Relaxed structures from a DFT study of the I2 stacking fault on (0001) in a random wurtzite Zn0.667Mg0.333O alloy

They can include metastable forms and reference structures, such as a clean host or a free molecule. Learned potentials proposed many of the starting structures, and made any amorphous part.

The alloy (Mg24O72Zn48), relaxed in r2SCAN:
144
Lattice="9.7383 -5.6224 0 0 11.2448 0 -1.6231 -0.9371 15.5803" pbc="T T T"
Zn 4.849 -2.805 0.29
Zn 8.12 -2.81 0.303
Zn -0.009 0.003 0.325
Zn 3.233 0 0.288
Mg 6.484 -0.014 0.298
Zn 1.633 2.823 0.286
Mg 4.864 2.801 0.301
Mg 8.113 2.801 0.32
Zn 0.021 5.606 0.296
Mg 3.248 5.633 0.314
Zn 6.485 5.628 0.314
Zn 1.637 8.43 0.315
O 4.873 -2.806 2.277
O 8.121 -2.804 2.29
O 0.015 0.001 2.315
O 3.243 0.009 2.275
O 6.508 0.004 2.271
O 1.636 2.814 2.272
O 4.88 2.812 2.275
O 8.109 2.801 2.306
O 0 5.631 2.288
O 3.252 5.624 2.28
O 6.492 5.614 2.313
O 1.62 8.437 2.306
Zn 8.118 -4.674 2.913
Zn 3.258 -1.864 2.901
Zn 6.491 -1.865 2.904
Zn 4.876 0.928 2.895
Mg 8.118 0.924 2.929
Mg 1.637 0.955 2.899
Zn 3.257 3.748 2.906
Mg 6.486 3.739 2.929
Zn 0.021 3.756 2.89
Zn 1.635 6.548 2.919
Zn 4.866 6.573 2.912
Mg -0.01 9.368 2.911
O 8.117 -4.693 4.903
O 3.243 -1.86 4.884
O 6.492 -1.873 4.883
O 1.63 0.939 4.865
O 4.881 0.94 4.877
O 8.121 0.944 4.896
O 0.01 3.743 4.873
O 3.254 3.75 4.883
O 6.508 3.763 4.894
O 1.621 6.57 4.901
O 4.858 6.572 4.888
O 0.002 9.377 4.878
Zn 4.86 -2.795 5.506
Zn 8.121 -2.809 5.493
Mg 0.018 0.005 5.488
Zn 3.255 0.018 5.505
Zn 6.498 -0.004 5.514
Zn 1.634 2.803 5.503
Zn 4.883 2.815 5.5
Mg 8.127 2.818 5.504
Zn 0.002 5.605 5.511
Zn 3.242 5.622 5.51
Mg 6.473 5.641 5.489
Mg 1.624 8.45 5.487
O 4.867 -2.816 7.489
O 8.117 -2.807 7.476
O -0.014 0.006 7.459
O 3.236 0.001 7.488
O 6.499 0.01 7.491
O 1.614 2.807 7.479
O 4.88 2.808 7.476
O 8.108 2.812 7.469
O 0.011 5.635 7.488
O 3.247 5.615 7.493
O 6.511 5.617 7.456
O 1.617 8.422 7.459
Mg 8.112 -4.676 8.084
Zn 3.226 -1.883 8.099
Zn 6.495 -1.868 8.095
Zn 1.599 0.931 8.106
Zn 4.862 0.938 8.1
Mg 8.129 0.946 8.08
Zn 3.25 3.725 8.09
Zn -0.005 3.763 8.098
Mg 6.494 3.755 8.085
Zn 4.894 6.536 8.091
Mg 1.632 6.561 8.095
Zn 0 9.376 8.088
O 8.102 -4.686 10.05
O 8.113 0.939 10.047
O 3.259 -1.876 10.075
O 6.483 -1.866 10.075
O 1.616 0.932 10.085
O 4.876 0.917 10.078
O 3.25 3.735 10.069
O 6.487 3.741 10.054
O -0.005 3.758 10.084
O 4.866 6.546 10.071
O 1.646 6.553 10.067
O -0.006 9.373 10.074
Mg 4.878 -2.831 10.661
Zn 8.099 -2.817 10.68
Zn -0.024 0.01 10.695
Mg 3.243 -0.002 10.667
Mg 6.511 0.005 10.681
Zn 1.623 2.812 10.691
Zn 4.872 2.791 10.689
Zn 8.104 2.803 10.693
Mg 3.259 5.598 10.678
Zn 6.49 5.609 10.691
Zn 0 5.654 10.691
Zn 1.628 8.435 10.683
O 4.862 -2.819 12.637
O 3.239 0.006 12.638
O 3.236 5.625 12.647
O 8.11 -2.815 12.659
O -0.003 0 12.669
O 6.492 -0.009 12.652
O 1.614 2.816 12.671
O 4.863 2.8 12.671
O 8.105 2.807 12.67
O 0.008 5.63 12.669
O 6.484 5.613 12.669
O 1.603 8.444 12.663
Zn 8.107 -4.689 13.276
Zn 3.24 -1.87 13.262
Zn 6.482 -1.888 13.283
Mg 1.621 0.94 13.257
Zn 4.867 0.915 13.301
Zn 8.112 0.927 13.292
Zn 6.481 3.74 13.299
Mg -0.015 3.755 13.251
Zn 3.246 3.757 13.291
Mg 1.628 6.579 13.262
Zn 4.858 6.555 13.285
Mg -0.02 9.377 13.268
O 1.63 0.939 15.233
O 0.021 3.758 15.231
O 1.62 6.55 15.24
O -0.015 9.367 15.249
O 8.118 -4.687 15.267
O 3.244 -1.87 15.251
O 6.489 -1.872 15.267
O 4.869 0.928 15.285
O 8.112 0.938 15.28
O 3.236 3.742 15.281
O 6.486 3.737 15.287
O 4.865 6.563 15.27

The alloy (Mg24O72Zn48), relaxed in r2SCAN:
144
Lattice="9.7383 -5.6224 0 0 11.2448 0 0 1.8741 15.5801" pbc="T T T"
Zn 8.109 -2.806 0.314
Zn 3.241 -0.004 0.313
Zn 6.477 0.007 0.291
Zn 1.612 2.825 0.325
Zn 4.854 2.803 0.293
Mg 8.108 2.799 0.298
Zn 0.008 5.623 0.303
Zn 3.236 5.636 0.288
Mg 6.486 5.612 0.294
Zn 1.643 8.43 0.295
Mg 4.871 8.443 0.309
Mg -0.001 11.236 0.326
O 8.114 -2.821 2.313
O 3.239 0.004 2.305
O 6.495 0.005 2.28
O 1.638 2.815 2.313
O 4.865 2.819 2.28
O 8.131 2.816 2.271
O 0.005 5.63 2.289
O 3.255 5.626 2.273
O 6.502 5.623 2.271
O 9.731 5.613 2.31
O 1.622 8.446 2.286
O 4.874 8.436 2.277
Zn 6.487 -1.861 2.912
Mg 1.612 0.937 2.913
Zn 4.879 0.945 2.9
Zn 8.113 0.948 2.904
Zn 6.498 3.74 2.894
Zn 0.001 3.76 2.913
Mg 3.259 3.768 2.901
Mg 8.106 6.55 2.929
Zn 1.641 6.571 2.891
Zn 4.879 6.559 2.902
Mg 0.002 9.358 2.932
Zn 3.258 9.36 2.918
O 6.481 -1.862 4.888
O 1.626 0.945 4.879
O 8.115 0.939 4.883
O 4.865 0.951 4.883
O 0.002 3.741 4.902
O 3.252 3.75 4.866
O 6.504 3.752 4.877
O 1.632 6.555 4.873
O 4.876 6.561 4.881
O 8.13 6.574 4.895
O 0.005 9.378 4.898
O 3.245 9.381 4.9
Mg 8.096 -2.792 5.489
Mg 3.246 0.016 5.488
Zn 6.483 0.016 5.505
Mg 1.64 2.817 5.489
Zn 4.878 2.829 5.503
Zn 8.12 2.808 5.515
Zn 0.005 5.625 5.494
Zn 3.257 5.616 5.501
Zn 6.505 5.627 5.5
Zn 1.626 8.417 5.512
Zn 4.866 8.433 5.509
Mg 0.012 11.253 5.504
O 8.136 -2.816 7.456
O 3.24 -0.012 7.46
O 6.49 -0.005 7.488
O 1.608 2.817 7.459
O 4.859 2.811 7.487
O 8.123 2.821 7.493
O 0.002 5.625 7.476
O 3.237 5.618 7.478
O 6.504 5.62 7.477
O 9.733 5.624 7.47
O 1.635 8.446 7.489
O 4.871 8.426 7.493
Zn 6.519 -1.898 8.091
Mg 9.735 -1.865 8.088
Zn 1.624 0.943 8.091
Zn 4.85 0.928 8.098
Zn 8.119 0.942 8.095
Zn 3.221 3.742 8.103
Zn 6.484 3.748 8.099
Zn 4.872 6.536 8.088
Zn 1.618 6.573 8.096
Mg 8.119 6.568 8.085
Mg 0.015 9.38 8.079
Mg 3.256 9.372 8.095
O -0.001 9.373 10.046
O 6.494 -1.888 10.071
O 9.727 -1.875 10.054
O 1.623 0.94 10.078
O 4.884 0.934 10.074
O 8.107 0.944 10.075
O 3.237 3.742 10.081
O 6.497 3.727 10.078
O 4.872 6.545 10.068
O 1.616 6.566 10.082
O 8.114 6.553 10.053
O 3.271 9.362 10.067
Zn 8.116 -2.825 10.698
Zn 3.256 -0.002 10.685
Mg 6.502 -0.021 10.663
Zn 9.722 -0.007 10.687
Zn 1.6 2.823 10.705
Mg 4.862 2.808 10.663
Mg 8.135 2.815 10.676
Zn 3.244 5.62 10.687
Zn 6.497 5.604 10.682
Zn 9.731 5.615 10.692
Mg 4.887 8.409 10.677
Zn 1.624 8.462 10.687
O 6.486 -0.008 12.639
O 4.852 2.815 12.635
O 8.115 2.804 12.647
O 4.869 8.434 12.645
O 8.115 -2.821 12.675
O 3.24 -0.001 12.665
O 9.731 -0.002 12.667
O 1.623 2.813 12.68
O 3.23 5.622 12.667
O 6.49 5.614 12.663
O 1.63 8.435 12.664
O 0.001 11.242 12.668
Zn 6.49 -1.877 13.296
Zn 9.734 -1.87 13.295
Mg 1.623 0.938 13.267
Zn 4.87 0.947 13.269
Zn 8.099 0.928 13.284
Zn 6.481 3.726 13.273
Zn 9.737 3.737 13.281
Mg 3.247 3.755 13.275
Zn 8.112 6.544 13.302
Mg 1.61 6.565 13.258
Zn 4.86 6.559 13.271
Mg 3.252 9.372 13.258
O 1.612 0.942 15.248
O 1.62 6.56 15.238
O 3.265 9.382 15.235
O 6.482 -1.88 15.279
O 9.733 -1.884 15.287
O 4.861 0.934 15.259
O 8.111 0.94 15.269
O 3.229 3.746 15.252
O 6.489 3.752 15.256
O 9.737 3.752 15.268
O 4.866 6.559 15.259
O 8.116 6.552 15.288

The alloy (Mg24O72Zn48), relaxed in r2SCAN:
144
Lattice="9.7383 -5.6224 0 0 11.2448 0 1.6231 -0.9371 15.5807" pbc="T T T"
Zn 9.737 -5.622 0.314
Zn 8.103 -2.807 0.29
Zn 3.217 0.009 0.323
Zn 6.478 -0.011 0.291
Mg 9.731 -0.013 0.304
Zn 1.629 2.824 0.301
Zn 4.858 2.815 0.29
Mg 8.107 2.799 0.295
Zn 3.245 5.617 0.294
Mg 6.494 5.629 0.302
Mg 1.621 8.428 0.331
Zn 4.862 8.425 0.315
O 8.118 -2.807 2.279
O 3.257 0.002 2.311
O 6.487 0.006 2.28
O 9.754 0.004 2.275
O 1.628 2.821 2.286
O 4.877 2.812 2.277
O 8.124 2.811 2.271
O 3.24 5.634 2.285
O 6.496 5.623 2.272
O 9.738 5.612 2.311
O 1.614 8.425 2.312
O 4.861 8.437 2.307
Zn 8.109 -4.675 2.909
Zn 6.502 -1.867 2.9
Zn 9.735 -1.865 2.906
Zn 8.119 0.928 2.896
Zn 1.623 0.951 2.912
Mg 4.88 0.953 2.9
Zn 6.5 3.748 2.901
Mg 9.727 3.739 2.931
Zn 3.264 3.76 2.891
Mg 1.624 6.548 2.935
Zn 4.88 6.546 2.913
Mg 3.234 9.371 2.915
O 8.104 -4.674 4.886
O 3.248 -1.866 4.88
O 6.488 -1.861 4.883
O 9.738 -1.873 4.884
O 1.624 0.931 4.902
O 4.874 0.938 4.865
O 8.127 0.94 4.878
O 3.255 3.744 4.873
O 6.499 3.75 4.88
O 9.753 3.764 4.896
O 1.628 6.567 4.901
O 4.867 6.568 4.897
Mg 9.719 -5.603 5.489
Mg 4.869 -2.797 5.486
Zn 8.105 -2.797 5.504
Mg 3.263 0.006 5.49
Zn 6.5 0.016 5.503
Zn 9.743 -0.004 5.517
Zn 1.628 2.814 5.495
Zn 4.88 2.803 5.501
Zn 8.128 2.815 5.5
Zn 3.249 5.606 5.512
Zn 6.488 5.622 5.507
Mg 1.634 8.442 5.506
O 9.759 -5.627 7.457
O 8.114 -2.816 7.488
O 3.231 0.006 7.46
O 6.483 0 7.487
O 9.747 0.011 7.494
O 1.627 2.815 7.478
O 4.86 2.808 7.477
O 8.128 2.809 7.477
O 3.259 5.635 7.488
O 6.493 5.616 7.492
O 1.618 8.435 7.471
O 4.863 8.421 7.457
Zn 3.248 -1.869 8.092
Zn 6.471 -1.884 8.097
Zn 9.742 -1.868 8.095
Mg 1.621 0.947 8.088
Zn 4.845 0.931 8.103
Zn 8.108 0.937 8.1
Zn 6.496 3.726 8.087
Zn 3.242 3.764 8.098
Mg 9.743 3.756 8.086
Zn 8.141 6.536 8.089
Mg 1.639 6.569 8.08
Mg 4.879 6.561 8.096
O 1.626 6.562 10.047
O 3.247 -1.871 10.078
O 6.504 -1.878 10.073
O 9.731 -1.866 10.076
O 1.614 0.938 10.054
O 4.864 0.931 10.081
O 8.123 0.915 10.079
O 6.498 3.735 10.066
O 9.739 3.742 10.054
O 3.243 3.759 10.085
O 8.116 6.546 10.069
O 4.894 6.553 10.068
Zn 4.878 -2.813 10.693
Mg 8.124 -2.83 10.657
Zn 3.226 0.012 10.7
Mg 6.489 -0.006 10.664
Mg 9.762 0.006 10.678
Zn 1.61 2.808 10.686
Zn 4.871 2.81 10.684
Zn 8.122 2.792 10.682
Mg 6.508 5.598 10.674
Zn 9.74 5.61 10.692
Zn 3.249 5.655 10.697
Zn 1.619 8.425 10.695
O 8.104 -2.816 12.633
O 6.481 -0.003 12.635
O 9.744 -0.005 12.648
O 6.491 5.621 12.641
O 3.251 0.007 12.675
O 1.621 2.815 12.665
O 4.864 2.81 12.664
O 8.118 2.8 12.664
O 3.258 5.63 12.675
O 9.736 5.617 12.67
O 1.627 8.43 12.672
O 4.854 8.435 12.673
Mg 3.238 -1.86 13.275
Zn 6.488 -1.872 13.276
Zn 9.718 -1.884 13.276
Zn 1.62 0.94 13.279
Mg 4.879 0.942 13.268
Zn 8.107 0.911 13.276
Zn 6.491 3.748 13.271
Zn 9.74 3.739 13.294
Mg 3.247 3.753 13.255
Zn 1.622 6.552 13.303
Mg 4.887 6.564 13.274
Zn 8.107 6.563 13.281
O 4.864 0.935 15.244
O 3.234 3.755 15.236
O 6.47 -1.877 15.267
O 9.735 -1.871 15.258
O 1.621 0.938 15.271
O 8.111 0.933 15.259
O 9.729 3.74 15.28
O 6.501 3.755 15.26
O 1.623 6.552 15.29
O 4.856 6.565 15.253
O 8.107 6.556 15.264
O 3.237 9.355 15.257

The alloy (Mg24O72Zn48), relaxed in r2SCAN:
144
Lattice="9.7383 -5.6224 0 0 11.2448 0 0 -1.8741 15.5821" pbc="T T T"
Zn 8.11 -4.694 0.288
Zn 3.244 -1.87 0.292
Zn 6.498 -1.885 0.289
Zn 1.635 0.931 0.297
Zn 4.879 0.947 0.288
Mg 8.114 0.919 0.278
Zn 0.002 3.731 0.294
Zn 3.231 3.753 0.293
Mg 6.463 3.755 0.267
Zn 1.62 6.564 0.302
Mg 4.843 6.569 0.29
Mg 0.011 9.39 0.284
O 6.5 3.75 2.248
O 8.111 -4.701 2.281
O 3.244 -1.86 2.279
O 6.498 -1.871 2.278
O 9.737 -1.884 2.278
O 1.637 0.915 2.282
O 4.885 0.944 2.273
O 8.146 0.946 2.26
O 3.24 3.746 2.28
O 1.609 6.558 2.291
O 4.854 6.567 2.264
O 0.002 9.35 2.263
Zn 4.871 -2.801 2.898
Zn 8.115 -2.828 2.894
Zn 0.002 -0.018 2.902
Mg 3.279 0.009 2.894
Zn 6.523 0.017 2.883
Zn 1.616 2.79 2.887
Zn 4.882 2.825 2.888
Mg 8.105 2.815 2.906
Mg 0 5.596 2.908
Zn 3.236 5.62 2.909
Zn 6.465 5.621 2.897
Mg 1.634 8.435 2.896
O 4.86 -2.802 4.887
O 8.115 -2.812 4.883
O 0.003 -0.017 4.899
O 3.248 -0.005 4.865
O 6.505 0.005 4.876
O 1.629 2.804 4.877
O 4.878 2.812 4.877
O 8.136 2.829 4.882
O 0.004 5.637 4.885
O 3.243 5.637 4.9
O 6.485 5.627 4.881
O 1.628 8.441 4.873
Zn 6.482 -3.739 5.498
Mg 1.64 -0.935 5.508
Zn 4.881 -0.921 5.501
Zn 8.123 -0.94 5.509
Zn 0.003 1.869 5.491
Zn 3.259 1.865 5.496
Zn 6.51 1.881 5.497
Zn 1.622 4.671 5.505
Zn 4.863 4.685 5.505
Mg 8.097 4.701 5.504
Mg 0.013 7.507 5.517
Mg 3.243 7.512 5.508
O 6.49 -3.755 7.485
O 1.609 -0.932 7.473
O 4.861 -0.936 7.486
O 8.124 -0.926 7.489
O 0.002 1.875 7.476
O 3.239 1.871 7.475
O 6.505 1.873 7.476
O 9.731 1.876 7.479
O 1.632 4.699 7.485
O 4.869 4.678 7.49
O 8.135 4.677 7.468
O 3.238 7.485 7.473
Mg 9.735 -5.612 8.093
Zn 4.853 -2.819 8.099
Zn 8.118 -2.805 8.091
Zn 3.227 -0.003 8.105
Zn 6.487 0.001 8.1
Zn 1.619 2.826 8.09
Zn 4.873 2.789 8.089
Mg 8.117 2.816 8.097
Mg 0.013 5.63 8.085
Mg 3.254 5.62 8.098
Zn 6.513 5.599 8.092
Zn 1.622 8.438 8.104
O 9.727 -5.621 10.056
O 4.885 -2.811 10.074
O 8.107 -2.801 10.073
O 3.243 -0.002 10.082
O 6.5 -0.02 10.081
O 9.736 0.004 10.053
O 1.618 2.823 10.077
O 4.873 2.801 10.071
O 8.112 2.802 10.065
O 3.27 5.615 10.07
O 6.488 5.608 10.072
O 1.62 8.438 10.088
Mg 6.503 -3.768 10.658
Zn 9.725 -3.749 10.682
Zn 1.604 -0.919 10.699
Mg 4.866 -0.939 10.667
Mg 8.135 -0.933 10.687
Zn 3.243 1.877 10.688
Zn 6.492 1.855 10.693
Zn 9.731 1.866 10.704
Zn 1.623 4.716 10.693
Mg 4.882 4.663 10.687
Zn 8.114 4.675 10.692
Zn 3.259 7.496 10.685
O 6.487 -3.758 12.633
O 4.859 -0.932 12.638
O 1.634 -0.923 12.673
O 8.117 -0.948 12.66
O -0.001 1.874 12.66
O 3.227 1.881 12.669
O 6.481 1.868 12.677
O 1.627 4.694 12.669
O 4.856 4.695 12.658
O 8.111 4.681 12.667
O 0.005 7.501 12.682
O 3.24 7.507 12.664
Zn 9.736 -5.622 13.273
Zn 4.876 -2.805 13.267
Zn 8.102 -2.834 13.28
Mg 3.256 0.014 13.272
Zn 6.485 -0.024 13.285
Zn 9.736 -0.005 13.296
Mg 1.608 2.824 13.263
Zn 4.851 2.82 13.281
Zn 8.107 2.807 13.291
Mg 3.241 5.643 13.268
Zn 6.488 5.621 13.288
Mg 1.628 8.454 13.26
O 3.25 0.004 15.243
O 1.611 2.815 15.237
O 3.239 5.628 15.237
O 1.625 8.436 15.231
O 4.876 -2.809 15.25
O 8.118 -2.821 15.256
O 0.001 -0.013 15.256
O 6.505 0.005 15.26
O 9.727 0.01 15.273
O 4.853 2.827 15.261
O 8.106 2.797 15.267
O 6.477 5.611 15.264

The alloy (Mg24O72Zn48), relaxed in r2SCAN:
144
Lattice="9.7383 -5.6224 0 0 11.2448 0 1.6231 0.9371 15.5811" pbc="T T T"
Zn 6.493 -1.884 0.294
Zn 9.742 -1.885 0.299
Zn 1.641 0.936 0.309
Zn 4.879 0.939 0.3
Mg 8.117 0.918 0.274
Zn 3.234 3.75 0.298
Mg 6.486 3.754 0.26
Mg 9.752 3.756 0.279
Zn 1.619 6.556 0.287
Mg 4.847 6.565 0.288
Zn 8.109 6.562 0.286
Zn 3.239 9.369 0.301
O 6.498 3.751 2.241
O 6.474 -1.864 2.282
O 9.734 -1.884 2.284
O 1.623 0.921 2.292
O 8.121 0.943 2.252
O 4.869 0.953 2.285
O 3.259 3.731 2.285
O 9.766 3.759 2.26
O 1.62 6.551 2.276
O 4.861 6.557 2.262
O 8.114 6.564 2.277
O 3.228 9.368 2.289
Zn 8.09 -2.806 2.897
Mg 3.262 -0.001 2.891
Zn 6.501 0.02 2.898
Zn 9.732 -0.006 2.897
Zn 1.625 2.805 2.905
Mg 4.9 2.824 2.9
Zn 8.134 2.829 2.876
Zn 3.239 5.608 2.893
Zn 6.489 5.623 2.887
Mg 9.722 5.624 2.903
Mg 1.618 8.408 2.909
Zn 4.853 8.423 2.907
O 8.107 -2.805 4.884
O 3.251 0.007 4.871
O 6.484 0.011 4.886
O 9.736 0.002 4.883
O 1.624 2.797 4.903
O 4.87 2.808 4.869
O 8.125 2.817 4.868
O 3.251 5.617 4.879
O 6.497 5.621 4.876
O 9.757 5.64 4.881
O 1.626 8.448 4.886
O 4.865 8.447 4.898
Mg 9.718 -3.733 5.504
Mg 4.867 -0.922 5.505
Zn 8.104 -0.927 5.5
Mg 3.262 1.875 5.507
Zn 6.504 1.891 5.502
Zn 9.743 1.874 5.508
Zn 1.623 4.682 5.493
Zn 4.879 4.677 5.501
Zn 8.132 4.693 5.493
Zn 3.243 7.484 5.507
Zn 6.485 7.494 5.502
Mg 1.635 10.319 5.514
O 9.757 -3.757 7.468
O 4.862 -0.949 7.471
O 8.113 -0.944 7.486
O 3.232 1.879 7.472
O 6.485 1.876 7.487
O 9.746 1.887 7.488
O 1.624 4.687 7.477
O 4.861 4.683 7.478
O 8.128 4.684 7.473
O 3.254 7.511 7.487
O 6.492 7.488 7.488
O 1.616 10.31 7.477
Zn 8.136 -2.835 8.091
Zn 3.246 0.004 8.102
Zn 6.476 -0.007 8.098
Zn 9.74 0.008 8.091
Mg 1.619 2.822 8.091
Zn 4.849 2.808 8.105
Zn 8.109 2.814 8.101
Zn 3.241 5.638 8.092
Zn 6.497 5.6 8.089
Mg 9.74 5.627 8.096
Mg 1.635 8.442 8.085
Mg 4.878 8.431 8.098
O 8.111 -2.826 10.072
O 3.245 0.004 10.086
O 6.508 0 10.073
O 9.73 0.01 10.073
O 1.613 2.813 10.055
O 4.867 2.809 10.082
O 8.123 2.792 10.082
O 3.242 5.633 10.079
O 6.497 5.611 10.071
O 9.735 5.613 10.064
O 1.621 8.437 10.053
O 4.894 8.425 10.07
Zn 9.738 -3.758 10.69
Mg 8.125 -0.957 10.658
Zn 4.882 -0.937 10.685
Zn 3.228 1.891 10.699
Mg 6.489 1.871 10.667
Mg 9.758 1.878 10.687
Zn 1.609 4.684 10.682
Zn 4.868 4.687 10.688
Zn 8.117 4.666 10.695
Zn 3.247 7.526 10.692
Mg 6.506 7.473 10.688
Zn 1.617 10.3 10.703
O 8.109 -0.946 12.632
O 6.482 1.877 12.638
O 9.737 -3.75 12.666
O 4.863 -0.928 12.664
O 3.258 1.888 12.672
O 9.74 1.861 12.66
O 1.622 4.685 12.66
O 4.855 4.69 12.669
O 8.108 4.678 12.68
O 3.253 7.503 12.669
O 6.48 7.503 12.658
O 1.632 10.312 12.681
Zn 8.111 -2.812 13.284
Mg 3.253 0.021 13.264
Zn 6.498 0.005 13.269
Zn 9.725 -0.025 13.282
Zn 1.624 2.812 13.276
Mg 4.881 2.823 13.273
Zn 8.107 2.785 13.286
Mg 3.234 5.632 13.259
Zn 6.478 5.628 13.284
Zn 9.735 5.621 13.287
Zn 1.622 8.427 13.288
Mg 4.866 8.453 13.267
O 3.249 0.004 15.235
O 4.877 2.813 15.243
O 3.239 5.619 15.233
O 4.865 8.435 15.237
O 8.099 -2.819 15.26
O 6.493 -0.001 15.253
O 9.738 -0.013 15.258
O 1.629 2.803 15.258
O 8.128 2.811 15.261
O 6.486 5.631 15.265
O 9.743 5.617 15.263
O 1.613 8.438 15.267

The alloy (Mg24O72Zn48), relaxed in r2SCAN:
144
Lattice="9.7383 -5.6224 0 0 11.2448 0 -1.6231 0.9371 15.5826" pbc="T T T"
Zn 6.495 -1.893 0.295
Zn 1.648 0.93 0.301
Zn 4.871 0.937 0.29
Mg 8.112 0.903 0.271
Zn 0.001 3.736 0.298
Mg 6.473 3.742 0.273
Zn 3.247 3.759 0.288
Zn 1.617 6.564 0.285
Mg 4.841 6.574 0.282
Zn 8.114 6.555 0.302
Mg 0.017 9.371 0.283
Zn 3.233 9.376 0.287
O 8.113 0.936 2.25
O 6.488 -1.883 2.283
O 4.877 0.943 2.277
O 1.622 0.951 2.283
O 0.013 3.733 2.283
O 3.259 3.758 2.273
O 6.52 3.758 2.258
O 8.113 6.544 2.293
O 1.618 6.56 2.276
O 4.875 6.565 2.256
O -0.02 9.374 2.264
O 3.229 9.379 2.275
Zn 8.118 -2.817 2.903
Mg 0.013 -0.002 2.897
Zn 3.251 0.015 2.896
Zn 6.501 -0.005 2.895
Mg 1.653 2.823 2.893
Zn 4.898 2.831 2.883
Mg 8.117 2.788 2.913
Zn -0.015 5.613 2.886
Zn 3.254 5.638 2.891
Mg 6.475 5.624 2.907
Zn 1.598 8.436 2.902
Zn 4.845 8.436 2.898
O 4.862 -2.804 4.883
O 8.117 -2.825 4.902
O 0.005 0.007 4.875
O 3.238 0.01 4.886
O 6.493 0.002 4.882
O 1.624 2.808 4.865
O 4.881 2.818 4.875
O 8.119 2.827 4.887
O 0.005 5.619 4.874
O 3.253 5.625 4.879
O 6.511 5.64 4.883
O 1.618 8.45 4.894
Mg 6.473 -3.732 5.504
Mg 1.621 -0.921 5.507
Zn 4.86 -0.925 5.497
Zn 8.118 -0.94 5.493
Mg 0.016 1.876 5.508
Zn 3.256 1.892 5.5
Zn 6.499 1.873 5.511
Zn 1.633 4.678 5.496
Zn 4.885 4.694 5.498
Mg 8.127 4.697 5.518
Zn -0.001 7.485 5.507
Zn 3.238 7.499 5.502
O 6.511 -3.756 7.467
O 4.868 -0.943 7.485
O 8.117 -0.935 7.476
O -0.014 1.879 7.473
O 3.238 1.876 7.486
O 6.5 1.886 7.49
O 1.615 4.683 7.475
O 4.882 4.685 7.477
O 8.108 4.688 7.48
O 0.009 7.512 7.486
O 3.245 7.49 7.489
O 1.615 10.296 7.473
Mg 8.111 -2.8 8.092
Zn 0 0.006 8.104
Zn 3.23 -0.007 8.097
Zn 6.495 0.007 8.092
Zn 1.603 2.809 8.105
Zn 4.863 2.813 8.101
Mg 8.128 2.82 8.086
Zn -0.005 5.638 8.091
Zn 3.25 5.601 8.089
Mg 6.493 5.628 8.097
Mg 1.631 8.432 8.1
Zn 4.89 8.411 8.091
O 8.104 -2.81 10.055
O -0.003 0.004 10.089
O 3.262 -0.001 10.073
O 6.485 0.009 10.073
O 1.62 2.809 10.082
O 4.877 2.791 10.081
O 8.113 2.814 10.054
O -0.005 5.633 10.078
O 3.251 5.611 10.07
O 6.489 5.613 10.064
O 1.647 8.425 10.071
O 4.866 8.418 10.071
Mg 4.879 -0.958 10.657
Zn 1.636 -0.937 10.684
Zn 8.102 -0.939 10.683
Zn -0.019 1.892 10.7
Mg 3.243 1.871 10.667
Mg 6.511 1.877 10.687
Zn 1.622 4.688 10.689
Zn 4.87 4.665 10.694
Zn 8.107 4.677 10.704
Zn 0 7.525 10.692
Mg 3.26 7.473 10.687
Zn 6.492 7.485 10.693
O 4.862 -0.95 12.631
O 3.236 1.876 12.638
O 1.616 -0.927 12.664
O 8.116 -0.94 12.661
O 0.011 1.888 12.673
O 6.492 1.858 12.659
O 1.609 4.693 12.669
O 4.863 4.675 12.678
O 8.12 4.688 12.683
O 0.004 7.502 12.669
O 3.234 7.504 12.657
O 6.491 7.49 12.668
Zn 8.114 -2.813 13.28
Mg 0.003 0.02 13.259
Zn 3.253 0.003 13.269
Zn 6.479 -0.029 13.278
Mg 1.634 2.825 13.269
Zn 4.861 2.784 13.287
Zn 8.11 2.803 13.289
Mg -0.013 5.632 13.262
Zn 3.235 5.63 13.281
Zn 6.486 5.618 13.299
Zn 4.867 8.429 13.288
Mg 1.618 8.453 13.262
O -0.004 0.004 15.23
O 1.632 2.818 15.24
O -0.007 5.622 15.237
O 1.614 8.441 15.232
O 8.122 -2.824 15.262
O 3.25 -0.005 15.254
O 6.491 -0.023 15.252
O 4.88 2.804 15.263
O 8.097 2.81 15.268
O 3.246 5.639 15.261
O 6.491 5.606 15.275
O 4.858 8.418 15.262
